Relaxed point defects in TiSiO4 (F-43m)

Each is one defect in a periodic cell, named by the atoms that it adds and removes. Nearby atoms may have rearranged, and its site needn't be the most stable one. Unless it was free, the lattice is the bulk crystal's, which may come from another functional.

Al in place of one Ti atom (AlO80Si20Ti19, charge -1), relaxed in r2SCAN:
120
Lattice="-3.9448 7.8897 11.8345 11.8345 7.8897 3.9448 -11.8345 7.8897 -3.9448" pbc="T T T"
O -10.837 8.892 -2.947
Si -9.928 9.795 -2.039
O -4.971 4.976 -1.053
O -8.948 8.917 -1.064
O -6.843 6.853 -1.043
O -4.984 12.882 -1.031
Ti -3.926 3.925 -0.016
Ti -7.903 7.902 -0.024
Ti 0 7.891 0.001
Ti -3.927 11.858 0.013
O 2.886 2.885 1.033
O -2.902 4.981 1.031
O -1.04 6.853 1.04
O -6.858 8.942 1.024
O 1.04 8.93 1.04
O -12.866 10.791 1.039
O -4.976 10.808 1.045
O 2.901 10.802 1.037
O -2.89 12.893 1.038
O -1.009 14.781 0.992
Si -1.909 13.876 1.906
Si -1.972 5.909 1.969
Si 5.914 5.916 1.975
Si -5.919 9.867 1.96
Si 1.968 9.873 1.972
O 1.033 2.883 2.886
O -1.035 4.981 2.901
O -2.907 6.848 2.901
O 4.976 6.852 2.908
O -4.991 8.929 2.899
O 2.9 8.935 2.907
O -6.852 10.796 2.903
O 1.029 10.8 2.903
O -8.932 12.874 2.906
O -1.031 12.9 2.885
O -2.884 14.753 2.886
Ti 0.012 3.923 3.924
Ti -3.948 7.891 3.938
Ti 3.938 7.892 3.947
Ti -7.89 11.836 3.944
Ti -0.018 11.857 3.927
Ti -3.923 15.769 3.929
O 1.047 4.971 4.973
O -4.986 6.853 4.981
O 2.899 6.852 4.989
O -2.908 8.93 4.977
O 4.981 8.93 4.986
O -8.928 10.798 4.987
O -1.053 10.807 4.975
O 6.851 10.795 4.979
O -6.848 12.875 4.982
O 1.035 12.878 4.982
O -4.971 14.73 4.976
O 2.906 14.747 4.981
O -2.901 16.816 4.987
Si 1.961 5.912 5.916
Si -1.975 9.867 5.914
Si 5.924 9.861 5.916
Si -5.905 13.804 5.915
Si 1.972 13.811 5.909
Si -1.971 17.755 5.918
Si -13.866 13.871 5.979
O -1.043 8.929 6.845
O 6.852 8.926 6.85
O 2.906 12.877 6.848
O -6.843 14.743 6.844
O -8.925 16.82 6.849
O 1.025 6.839 6.853
O -2.914 10.789 6.852
O 4.985 10.796 6.85
O -4.987 12.866 6.856
O 1.041 14.741 6.853
O -14.769 14.772 6.893
O -1.038 16.818 6.856
O -2.895 18.692 6.857
Ti -0.021 7.879 7.901
Ti -3.958 11.816 7.908
Ti 3.945 11.836 7.89
Ti -7.882 15.782 7.887
Ti 0.002 15.779 7.894
Ti -3.927 19.744 7.906
O -1.057 6.86 8.945
O 1.038 8.922 8.929
O -4.987 10.783 8.945
O 2.902 10.796 8.93
O -10.792 12.88 8.921
O -2.91 12.87 8.934
O 4.985 12.875 8.932
O -8.919 14.742 8.927
O -1.039 14.737 8.933
O -6.845 16.824 8.929
O 1.043 16.82 8.932
O -4.974 18.691 8.934
O -2.906 20.783 8.945
Si -5.853 9.796 9.922
Si 1.965 9.86 9.863
Si -9.856 13.804 9.86
Si -1.974 13.799 9.866
Si 5.919 13.811 9.87
Si -5.913 17.763 9.864
Si 1.972 17.756 9.872
O -4.937 8.881 10.81
O -6.826 10.767 10.812
O 1.037 10.791 10.801
O -1.042 12.871 10.804
O 6.857 12.879 10.797
O -2.905 14.743 10.795
O 4.986 14.746 10.8
O -4.984 16.819 10.796
O 2.909 16.826 10.804
O -6.846 18.691 10.8
O 1.032 18.693 10.791
O -1.05 20.781 10.795
Al -3.944 7.887 11.828
Ti -0.016 19.746 11.823
Ti -0.017 11.816 11.852
Ti 3.957 15.792 11.855
O 1.031 12.866 12.886
O 2.9 14.745 12.879
O 4.994 16.818 12.89

In in place of one Ti atom (InO32Si8Ti7, charge -1), loosely relaxed in r2SCAN:
48
Lattice="-7.8897 0 7.8897 0 7.8897 7.8897 -7.8897 7.8897 0" pbc="T T T"
Ti -11.815 7.908 3.988
O -6.87 5.069 4.934
O -4.921 6.864 5.044
O -10.749 9 4.974
O -8.932 10.923 5.092
Si -5.914 5.931 5.921
Si -9.864 9.926 5.966
O -5.047 4.948 6.875
O -6.844 6.878 6.859
O -8.911 8.972 6.874
O -10.837 10.779 6.945
Ti -11.6 3.782 7.847
In -0.07 7.822 7.834
Ti -7.875 7.919 7.908
Ti -12.01 11.72 7.969
O -9.483 14.57 8.468
O -13.165 10.6 8.791
O -10.624 4.865 8.934
O -8.921 6.883 8.946
O -6.831 8.961 8.945
O -4.827 10.683 8.888
O -11.11 12.637 9.238
O -15.314 9.08 9.309
Si -10.038 13.784 9.732
Si -9.828 5.913 9.884
Si -14.069 9.845 9.934
Si -5.859 9.891 9.857
O -8.845 13.042 10.579
O -10.88 6.826 10.714
O -6.771 10.942 10.689
O -13.061 8.842 10.752
O -10.823 14.762 10.788
O -8.855 5.117 10.909
O -5.037 8.948 10.887
O -14.591 10.985 10.996
Ti -7.888 11.976 11.681
Ti -11.896 7.909 11.763
Ti -15.715 11.976 11.998
O -9.036 10.971 12.629
O -10.853 9.065 12.67
O -12.776 14.756 12.988
O -14.74 13.007 13.113
Si -9.714 9.816 13.579
Si -13.614 13.787 14.012
O -8.6 8.805 14.091
O -12.562 12.66 14.58
O -10.496 10.579 14.804
O -14.254 14.593 15.221

In in place of one Ti atom (InO32Si8Ti7, charge +1), loosely relaxed in r2SCAN:
48
Lattice="-7.8897 0 7.8897 0 7.8897 7.8897 -7.8897 7.8897 0" pbc="T T T"
Ti -4.033 7.829 3.873
Ti -3.908 0.1 3.952
O -10.719 9.065 4.92
O -6.915 5.031 4.975
O -4.938 6.79 5.038
O -8.941 11.004 5.169
Si -5.949 5.901 5.945
Si -9.866 9.947 5.982
O -5.094 4.916 6.905
O -6.85 6.886 6.86
O -8.922 8.97 6.862
O -10.878 10.751 6.964
Ti -11.576 3.78 7.849
Ti -7.887 7.93 7.906
Ti -12.026 11.715 7.977
O -9.366 14.507 8.476
O -10.574 4.819 8.941
O -8.932 6.889 8.948
O -6.838 8.979 8.932
O -13.157 10.616 8.873
O -4.846 10.722 8.87
O -11.103 12.678 9.207
O -15.306 9.08 9.305
Si -10.043 13.794 9.745
Si -5.879 9.921 9.832
Si -9.808 5.896 9.883
Si -14.062 9.836 9.98
O -10.895 6.778 10.709
O -6.794 10.979 10.658
O -8.91 13.066 10.663
O -10.836 14.858 10.69
O -13.096 8.789 10.77
O -8.824 5.131 10.922
O -5.052 9.006 10.886
O -14.646 10.917 11.053
Ti -7.897 11.967 11.694
Ti -15.727 11.997 12.029
O -9.047 10.9 12.602
O -10.88 8.995 12.677
O -12.707 14.795 12.978
O -14.674 13.037 13.086
Si -9.761 9.787 13.558
Si -13.534 13.798 13.969
O -8.617 8.773 14.052
O -12.501 12.693 14.574
O -10.501 10.537 14.798
O -14.209 14.63 15.167
In -7.922 7.848 15.694

In in place of one Ti atom (InO32Si8Ti7, atomic moments summing to 0.9 μB), loosely relaxed in r2SCAN:
48
Lattice="-7.8897 0 7.8897 0 7.8897 7.8897 -7.8897 7.8897 0" pbc="T T T"
Ti -7.865 4.089 3.784
Ti -11.817 7.925 3.988
O -6.869 5.073 4.924
O -4.916 6.854 5.043
O -10.747 8.997 4.97
O -8.948 10.932 5.099
Si -5.92 5.932 5.923
Si -9.868 9.921 5.975
O -5.057 4.938 6.87
O -6.847 6.879 6.854
O -8.914 8.974 6.877
O -10.856 10.769 6.942
In -0.065 7.857 7.833
Ti -11.593 3.781 7.856
Ti -7.875 7.92 7.908
Ti -4.13 3.827 7.956
O -9.451 14.574 8.488
O -13.177 10.6 8.789
O -10.619 4.861 8.934
O -6.824 8.96 8.943
O -4.816 10.682 8.888
O -8.918 6.883 8.952
O -11.108 12.65 9.213
O -15.298 9.06 9.341
Si -10.05 13.774 9.744
Si -5.856 9.889 9.848
Si -9.827 5.916 9.88
Si -14.049 9.858 9.95
O -8.858 13.038 10.581
O -10.889 6.819 10.711
O -6.76 10.948 10.684
O -13.052 8.855 10.765
O -10.834 14.77 10.772
O -8.865 5.119 10.917
O -5.035 8.955 10.891
O -14.612 10.979 10.998
Ti -11.895 7.888 11.766
Ti -15.743 11.976 12.001
O -9.02 10.964 12.626
O -10.84 9.048 12.675
O -12.776 14.762 12.998
O -14.74 13.005 13.112
Si -9.727 9.835 13.572
Si -13.602 13.769 13.995
O -8.596 8.81 14.073
O -12.562 12.661 14.589
O -10.482 10.572 14.813
O -14.276 14.591 15.198

B in place of one Si atom (BO32Si7Ti8, charge +1, atomic moments summing to 1.7 μB), loosely relaxed in r2SCAN:
48
Lattice="-7.8897 0 7.8897 0 7.8897 7.8897 -7.8897 7.8897 0" pbc="T T T"
O -6.835 4.979 4.98
O -4.995 6.875 4.968
O -10.8 8.944 4.981
O -8.91 10.783 4.96
Si -5.913 5.915 5.916
Si -9.864 9.864 5.919
O -4.991 4.963 6.874
O -6.833 6.852 6.859
O -8.924 8.948 6.857
O -10.821 10.782 6.875
Ti -15.747 7.938 7.925
Ti -7.884 7.892 7.896
Ti -11.881 11.794 7.933
Ti -3.947 11.829 7.891
O -10.8 4.979 8.945
O -8.921 6.854 8.947
O -6.85 8.926 8.929
O -4.983 10.794 8.927
O -10.823 12.852 8.936
O -8.915 14.77 8.942
O -14.669 9.028 9.006
O -12.965 10.69 9.019
Si -9.865 5.917 9.866
B -13.812 9.842 9.865
Si -5.917 9.863 9.862
Si -9.862 13.804 9.856
O -12.954 9.025 10.724
O -14.653 10.691 10.715
O -8.907 4.965 10.788
O -10.815 6.88 10.782
O -4.982 8.928 10.796
O -6.851 10.794 10.797
O -8.924 12.867 10.774
O -10.804 14.74 10.778
Ti -11.872 7.934 11.801
Ti -3.951 7.891 11.829
Ti -15.741 11.797 11.794
Ti -7.889 11.828 11.832
O -10.811 8.924 12.859
O -8.927 10.779 12.866
O -14.74 12.858 12.851
O -12.893 14.741 12.865
Si -9.864 9.853 13.805
Si -13.815 13.807 13.81
O -10.801 10.781 14.743
O -12.893 12.868 14.744
O -8.915 8.928 14.754
O -14.73 14.77 14.758

B in place of one Si atom (BO32Si7Ti8, atomic moments summing to 0.8 μB), loosely relaxed in r2SCAN:
48
Lattice="-7.8897 0 7.8897 0 7.8897 7.8897 -7.8897 7.8897 0" pbc="T T T"
O -6.852 4.978 4.991
O -5 6.866 4.964
O -10.802 8.93 4.985
O -8.915 10.767 4.952
Si -5.907 5.916 5.915
Si -9.869 9.864 5.92
O -5.001 4.957 6.875
O -6.84 6.847 6.862
O -8.926 8.941 6.856
O -10.836 10.764 6.88
Ti -15.723 7.948 7.945
Ti -7.887 7.886 7.895
Ti -11.908 11.774 7.949
O -10.793 4.982 8.927
O -8.922 6.851 8.945
O -6.85 8.928 8.931
O -4.982 10.795 8.928
O -10.834 12.846 8.939
O -8.917 14.758 8.937
O -14.674 8.997 8.992
O -12.988 10.714 9.021
Si -9.867 13.801 9.843
Si -9.873 5.921 9.874
B -13.821 9.821 9.863
Si -5.917 9.865 9.863
O -12.967 8.993 10.722
O -14.665 10.708 10.691
O -8.915 4.959 10.78
O -10.827 6.871 10.778
O -4.983 8.927 10.796
O -6.85 10.796 10.799
O -8.938 12.861 10.779
O -10.808 14.734 10.779
Ti -3.951 7.88 11.831
Ti -11.918 7.956 11.76
Ti -15.735 11.774 11.767
Ti -7.897 11.83 11.837
O -10.826 8.931 12.845
O -14.74 12.845 12.836
O -8.934 10.777 12.866
O -12.894 14.729 12.857
Si -9.872 9.834 13.799
Si -13.831 13.798 13.8
O -10.801 10.779 14.738
O -12.892 12.859 14.728
O -14.738 14.754 14.75
O -8.917 8.928 14.753
Ti -11.834 11.831 15.772

B in place of one Si atom (BO80Si19Ti20, charge -1), loosely relaxed in r2SCAN:
120
Lattice="-3.9448 7.8897 11.8345 11.8345 7.8897 3.9448 -11.8345 7.8897 -3.9448" pbc="T T T"
O -10.704 9.01 -2.829
Si -5.958 5.977 -1.975
B -9.862 9.855 -1.972
O -6.936 6.929 -1.124
O -9.02 9.008 -1.116
O -5.046 5.062 -0.991
O -4.966 12.877 -1.032
Ti -7.995 8.011 -0.102
Ti -4.002 3.977 0.007
Ti -0.006 7.88 -0.003
Ti -3.889 11.866 -0.005
Ti 0.105 0.123 0.102
O -6.89 9.043 0.932
O -2.923 4.987 1.033
O -1.053 6.852 1.044
O 1.042 8.925 1.035
O -12.767 10.675 1.001
O 2.908 10.8 1.044
O -2.841 12.949 0.992
O 2.83 2.812 1.131
O -4.91 10.819 1.055
O -0.956 14.822 1.124
Si -5.909 9.864 1.91
Si -1.94 5.865 1.979
Si 5.883 5.864 1.968
Si 1.971 9.862 1.974
Si -1.931 13.867 1.975
O 1.115 2.811 2.815
O -0.987 4.889 2.832
O -4.999 8.841 2.794
O 4.992 6.846 2.906
O 2.904 8.927 2.911
O -6.794 10.787 2.913
O 1.03 10.795 2.905
O -8.926 12.843 2.902
O -1.047 12.889 2.923
O -2.906 14.769 2.91
O -2.861 6.778 2.961
Ti 0.101 3.812 3.839
Ti -3.956 7.863 3.898
Ti -7.868 11.813 3.935
Ti 3.948 7.88 3.95
Ti -0.009 11.84 3.952
Ti -3.938 15.804 3.967
O 1.123 4.894 4.897
O -2.945 8.943 4.933
O 2.828 14.831 4.934
O 2.915 6.834 4.988
O -5.013 6.858 4.961
O 4.976 8.921 5.01
O -8.897 10.761 4.985
O -1.068 10.803 4.982
O 6.794 10.837 5.015
O -6.845 12.872 4.976
O 1.04 12.868 4.997
O -4.979 14.743 4.989
O -2.917 16.827 5.042
Si 1.971 5.852 5.871
Si -2.005 9.849 5.895
Si 5.886 9.875 5.95
Si -5.918 13.807 5.917
Si 1.972 13.857 5.886
Si -1.914 17.749 5.927
Si -13.806 13.857 5.95
O 0.985 6.768 6.781
O -1.067 8.893 6.804
O 2.953 12.947 6.809
O -6.859 14.741 6.845
O -8.917 16.828 6.792
O -2.796 18.777 6.832
O 6.846 8.967 6.885
O -2.944 10.757 6.852
O 4.925 10.778 6.892
O -4.989 12.875 6.858
O 1.02 14.734 6.865
O -14.663 14.831 6.902
O -1.065 16.793 6.93
Ti -0.001 7.856 7.834
Ti -3.97 11.813 7.9
Ti 3.895 11.865 7.903
Ti -0.003 15.745 7.946
Ti -7.897 15.803 7.867
Ti -3.895 19.755 7.879
O 1.065 8.901 8.849
O -1.025 6.846 8.913
O -5.048 10.791 8.923
O 2.794 10.887 8.948
O -2.91 12.841 8.934
O -10.783 12.885 8.912
O -8.931 14.772 8.924
O -6.844 16.853 8.894
O -4.93 18.672 8.889
O 4.96 12.873 8.955
O -0.991 14.66 9.001
O 1.066 16.779 8.974
O -2.952 20.832 8.975
Si -5.888 17.764 9.831
Si -5.929 9.864 9.925
Si 1.913 9.859 9.852
Si -1.975 13.741 9.91
Si 5.917 13.81 9.864
Si 2.001 17.738 9.885
O 0.93 10.674 10.832
O -6.929 10.815 10.783
O 6.879 12.878 10.772
O -2.922 14.719 10.795
O 5.006 14.741 10.823
O -4.974 16.813 10.77
O 2.944 16.834 10.846
O -6.8 18.721 10.767
O 1.061 18.686 10.8
O -1.036 20.762 10.784
O -4.945 9.044 10.901
O -1.125 12.783 10.883
Ti 0.007 19.729 11.83
Ti -0.101 11.701 11.941
Ti 3.952 15.753 11.883
O 2.855 14.673 12.823
O 0.988 12.777 12.948
O 4.997 16.73 12.986

Pd in place of one Ti atom (O32PdSi8Ti7, charge -2), loosely relaxed in r2SCAN:
48
Lattice="-7.8897 0 7.8897 0 7.8897 7.8897 -7.8897 7.8897 0" pbc="T T T"
Pd -7.905 7.823 0.249
Ti -4.097 0.106 4.047
O -4.92 6.736 4.931
O -6.854 4.913 5.038
O -9.012 10.928 4.998
O -10.964 9.111 5.064
Si -5.895 5.881 5.909
Si -9.926 9.994 5.95
O -6.819 6.927 6.756
O -8.956 8.973 6.775
O -4.994 5.026 6.961
O -10.757 10.892 7.021
O -7.256 14.188 6.955
Ti -7.907 7.92 7.798
Ti -11.839 11.915 8.075
O -10.833 4.972 8.596
O -4.886 10.663 8.694
O -8.958 6.83 8.781
O -6.897 8.954 8.878
O -12.928 10.805 9.017
O -10.789 13.044 9.055
O -15.299 9.372 9.385
Si -9.895 5.8 9.634
Si -5.917 9.947 9.732
O -8.417 14.458 9.655
Si -13.928 9.886 9.996
Si -9.809 13.863 10.133
O -8.943 4.783 10.459
O -6.822 11.059 10.486
O -10.823 6.677 10.642
O -12.879 8.802 10.713
O -5.094 9.038 10.804
O -10.866 14.889 10.918
O -14.391 10.889 11.209
O -9.373 12.748 11.25
Ti -7.906 3.973 11.747
Ti -11.779 7.781 11.742
Ti -7.907 11.843 11.76
O -8.805 10.559 12.561
O -14.858 13.116 12.565
O -10.611 8.679 12.809
O -13.057 14.928 13.059
Si -9.578 9.652 13.69
Si -14.027 13.797 13.813
O -12.931 12.683 14.418
O -8.367 9.01 14.463
O -10.625 10.644 14.531
Ti -11.791 11.706 15.449

Pd in place of one Ti atom (O32PdSi8Ti7, atomic moments summing to 1.8 μB), relaxed in r2SCAN:
48
Lattice="-7.8897 0 7.8897 0 7.8897 7.8897 -7.8897 7.8897 0" pbc="T T T"
Pd -0.026 0.022 0.03
O -7.227 8.72 1.658
Ti -3.93 7.758 3.93
Ti -3.964 0.153 3.95
Ti -7.734 11.905 4.228
O -7.064 5.015 4.813
O -5.029 6.706 4.907
O -10.692 9.06 4.897
O -8.874 10.956 5.265
Si -6.065 5.836 5.799
Si -9.882 9.918 6.01
O -5.238 4.793 6.736
O -6.936 6.83 6.742
O -10.94 10.736 6.939
O -9.017 8.915 6.95
O -14.178 7.077 7.257
Ti -4.223 3.843 7.888
Ti -11.551 3.873 7.86
Ti -7.869 7.876 7.884
O -1.672 7.147 8.621
O -6.741 8.941 8.815
O -4.838 10.785 8.823
O -13.228 10.646 8.866
O -11.138 12.898 8.893
O -10.513 4.805 9.009
O -8.782 6.81 9.022
Si -10.134 13.921 9.684
Si -5.883 9.952 9.752
Si -9.68 5.832 9.956
Si -13.922 9.749 10.037
O -6.903 10.979 10.498
O -9.016 13.027 10.466
O -12.78 8.836 10.739
O -10.708 6.724 10.836
O -10.989 14.776 10.765
O -5.055 9.108 10.862
O -8.706 4.991 10.951
O -14.592 10.754 11.144
Ti -8.038 11.916 11.548
O -9.038 10.749 12.535
O -10.86 8.837 12.897
O -12.8 14.877 12.947
O -14.675 13.025 13.218
Si -9.737 9.75 13.628
Si -13.582 13.94 14.011
O -8.572 8.71 14.161
O -12.517 12.938 14.748
O -10.458 10.658 14.774

Pd in place of one Ti atom (O32PdSi8Ti7, charge -4), loosely relaxed in r2SCAN:
48
Lattice="-7.8897 0 7.8897 0 7.8897 7.8897 -7.8897 7.8897 0" pbc="T T T"
O -7.939 6.113 1.995
O -5.229 6.834 4.772
O -10.641 9.011 4.803
O -7.06 4.889 4.982
O -8.805 10.921 5.039
Si -6.059 5.872 5.783
Si -9.833 9.951 5.832
O -5.024 5.068 6.732
O -6.971 6.839 6.738
O -10.853 10.82 6.726
O -8.961 8.995 6.825
O -14.152 7.148 7.079
Ti -3.914 4.057 7.832
Ti -7.933 7.902 7.824
Pd -8.482 15.159 8.249
O -6.807 8.902 8.816
O -10.639 12.91 8.776
O -10.682 4.895 8.922
O -8.977 6.901 8.91
O -5.018 10.831 8.916
O -12.85 11.004 8.949
O -7.355 1.787 9.005
Si -5.914 9.828 9.824
Si -14.021 10.177 9.801
Si -9.535 13.725 9.812
Si -9.909 5.962 9.861
O -10.976 6.911 10.625
O -13.126 9.041 10.644
O -4.941 8.851 10.666
O -10.579 14.7 10.72
O -6.921 10.662 10.767
O -8.949 5.204 10.92
O -9.448 12.361 10.948
O -14.462 11.269 11.006
Ti -12.103 7.962 11.634
Ti -11.657 15.729 11.691
Ti -8.096 11.636 11.828
Ti -7.79 4.233 11.981
O -11.102 9.018 12.678
O -12.62 14.659 12.768
O -8.885 10.434 12.938
O -14.761 13.183 13.084
Si -9.957 9.511 13.792
Si -13.603 14.017 13.947
O -9.373 8.276 14.529
O -12.661 12.794 14.606
O -10.773 10.597 14.756
Ti -11.747 11.748 15.729

Pd in place of one Ti atom (O32PdSi8Ti7, charge -3, atomic moments summing to 0.9 μB), loosely relaxed in r2SCAN:
48
Lattice="-7.8897 0 7.8897 0 7.8897 7.8897 -7.8897 7.8897 0" pbc="T T T"
Ti -11.707 7.836 3.879
O -5.164 6.936 4.807
O -10.704 8.999 4.873
O -6.879 4.889 5.023
O -8.857 10.901 4.993
Si -5.941 5.941 5.824
Si -9.835 9.947 5.853
O -4.876 5.17 6.774
O -6.911 6.849 6.777
O -8.919 8.998 6.811
O -10.814 10.83 6.787
Ti -7.905 7.914 7.832
Ti -3.87 4.077 7.867
Pd -8.488 15.262 8.026
O -7.335 1.725 8.852
O -10.705 4.919 8.899
O -8.972 6.906 8.875
O -6.811 8.903 8.866
O -12.875 11.027 8.896
O -10.588 12.87 8.909
O -4.98 10.795 8.956
Si -14.042 10.129 9.702
O -8.15 14.037 9.702
Si -9.91 5.975 9.834
Si -5.905 9.825 9.862
Si -9.619 13.58 10.059
O -13.126 8.998 10.527
O -10.947 6.939 10.62
O -4.964 8.845 10.745
O -6.904 10.689 10.794
O -10.608 14.717 10.759
O -8.949 5.188 10.868
O -14.536 11.174 10.917
O -9.412 12.4 11.224
Ti -12.07 8.026 11.588
Ti -7.823 4.173 11.908
Ti -7.969 11.63 11.966
O -11.095 9.214 12.524
O -12.66 14.676 12.853
O -8.778 10.46 13.043
O -14.74 13.09 12.993
Si -9.992 9.567 13.72
Si -13.681 13.932 13.946
O -9.483 8.236 14.339
O -12.712 12.758 14.629
O -10.779 10.609 14.738
O -14.346 14.889 14.967
Ti -11.758 11.739 15.738

Pd in place of one Ti atom (O32PdSi8Ti7, charge -1, atomic moments summing to 2.8 μB), relaxed in r2SCAN:
48
Lattice="-7.8897 0 7.8897 0 7.8897 7.8897 -7.8897 7.8897 0" pbc="T T T"
Pd -0.011 0.012 0.015
O -7.357 8.989 1.635
Ti -3.935 7.857 3.935
Ti -3.963 0.04 3.95
Ti -7.782 11.927 4.246
O -7.019 5.07 4.778
O -4.997 6.782 4.945
O -10.727 8.98 4.917
O -8.937 10.917 5.223
Si -6.045 5.88 5.792
Si -9.926 9.889 5.996
O -5.238 4.837 6.737
O -6.951 6.852 6.73
O -10.982 10.711 6.915
O -9.036 8.923 6.957
Ti -4.248 3.835 7.887
Ti -11.523 3.854 7.878
Ti -7.878 7.89 7.88
O -1.642 6.826 8.432
O -6.73 8.94 8.799
O -13.233 10.681 8.878
O -4.795 10.739 8.852
O -10.524 4.85 9.025
O -8.789 6.844 9.035
O -11.216 12.789 9.006
Si -10.118 13.838 9.632
Si -5.847 9.906 9.765
Si -9.709 5.884 9.971
Si -13.995 9.832 10.054
O -8.985 12.968 10.433
O -6.845 10.923 10.542
O -10.903 14.75 10.745
O -10.748 6.804 10.809
O -12.861 8.894 10.775
O -5.046 8.998 10.845
O -8.749 5.066 10.992
O -14.545 10.887 11.189
Ti -7.993 11.93 11.53
O -9.104 10.88 12.483
O -10.801 8.896 12.884
O -12.831 14.802 12.958
O -14.694 12.963 13.246
Si -9.669 9.83 13.614
Si -13.577 13.844 14.058
O -8.43 8.977 14.16
O -12.445 12.812 14.651
O -10.436 10.69 14.778
O -14.18 14.672 15.284

Pd in place of one Ti atom (O80PdSi20Ti19, charge +2), loosely relaxed in r2SCAN:
120
Lattice="-3.9448 7.8897 11.8345 11.8345 7.8897 3.9448 -11.8345 7.8897 -3.9448" pbc="T T T"
O -10.641 8.368 -2.564
Si -5.831 5.822 -1.902
Si -9.811 9.662 -1.922
O -4.87 4.764 -1.126
O -8.751 8.851 -1.017
O -10.805 10.572 -1.043
O -5.033 12.902 -1.036
O -2.735 2.657 -0.856
O -6.732 6.65 -0.83
Pd -0.002 0.011 0.001
Ti -3.853 3.818 0.03
Ti -0.018 7.907 0.008
Ti -3.927 11.959 0.029
Ti -7.738 7.811 0.113
O -2.857 4.961 0.998
O -6.716 8.964 1.044
O 1.07 8.969 0.983
O 2.846 10.939 0.99
O -2.904 13.109 1.026
O -1.017 6.871 1.099
O -12.879 10.791 1.068
O -4.903 10.902 1.116
O -1.38 15.306 1.181
Si 1.956 9.944 1.921
Si -1.928 5.865 1.979
Si -5.81 9.902 2.018
Si -2.025 14.019 2.02
O -0.884 13.148 2.742
O -0.97 4.869 2.837
O 4.912 6.867 2.767
O 0.976 10.855 2.845
O -8.851 12.882 2.828
O -4.85 8.941 2.897
O 2.926 9.057 2.868
O -2.869 6.723 2.979
O -6.776 10.78 2.978
O -2.925 14.843 3.074
Ti 0.035 3.84 3.92
Ti 3.933 7.926 3.854
Ti -7.882 11.838 3.944
Ti 0.012 11.989 3.851
Ti -3.851 7.876 3.963
Ti -4.055 15.875 4.096
O 1.11 4.893 4.914
O 2.89 6.856 4.871
O -2.762 8.935 4.938
O 5.027 8.899 4.911
O -8.993 10.8 4.925
O -1.139 11.04 4.872
O 1.109 12.941 4.913
O -4.932 6.919 5.046
O -6.907 12.892 5.045
O 6.912 10.755 5.064
O -4.987 14.722 5.117
O 2.994 14.789 5.138
O -3.116 17.032 5.107
Si 2.019 5.884 5.824
Si -1.905 9.975 5.833
Si 5.866 9.85 5.915
Si -13.765 14.021 5.867
Si -5.962 13.779 6.018
Si 1.95 13.85 5.964
Si -2.05 17.876 6.002
O 1.054 6.814 6.748
O -0.821 9.134 6.708
O -14.4 15.312 6.703
O -2.902 10.776 6.835
O 4.867 10.81 6.75
O 0.936 14.799 6.796
O 6.699 8.909 6.95
O -5.056 12.782 6.926
O -12.884 13.113 6.859
O -8.992 16.772 6.926
O -1.206 16.842 6.917
O -2.835 18.94 6.946
O 2.783 12.893 6.969
O -6.855 14.731 6.973
Ti 0.104 7.98 7.737
Ti -3.978 11.732 7.917
Ti 3.93 11.847 7.896
Ti -0.116 15.78 7.889
Ti -7.899 15.807 7.989
Ti -3.974 19.882 7.984
O -1.037 6.95 8.749
O 1.161 8.911 8.842
O 5.068 12.892 8.834
O -4.987 10.592 8.942
O -10.756 12.904 8.921
O -1.096 14.66 8.916
O 0.922 16.842 8.922
O 3.001 10.799 9.038
O -2.966 12.768 8.985
O -6.896 16.955 8.959
O -4.93 18.735 8.986
O -8.873 14.759 9.091
O -3.073 21.035 9.095
Si -5.972 9.678 9.828
Si 5.904 13.853 9.833
Si 1.867 17.804 9.816
Si 2.002 9.844 9.877
Si -2.036 13.759 9.88
Si -5.918 17.83 9.906
O -5.119 8.391 10.451
O 0.966 10.753 10.735
O 4.868 14.791 10.669
O 0.948 18.798 10.714
O -2.977 14.723 10.775
O -5.04 16.839 10.835
O 2.767 16.87 10.801
O -6.796 18.827 10.844
O -1.109 12.841 10.85
O 6.76 12.951 10.877
Ti 3.776 15.716 11.745
Ti -0.107 11.706 11.821
Ti -0.029 19.851 11.802
O -1.211 10.538 12.713
O 2.757 14.56 12.677
O 4.799 16.744 12.881
O 0.905 12.661 12.971
Si 1.866 13.717 13.748
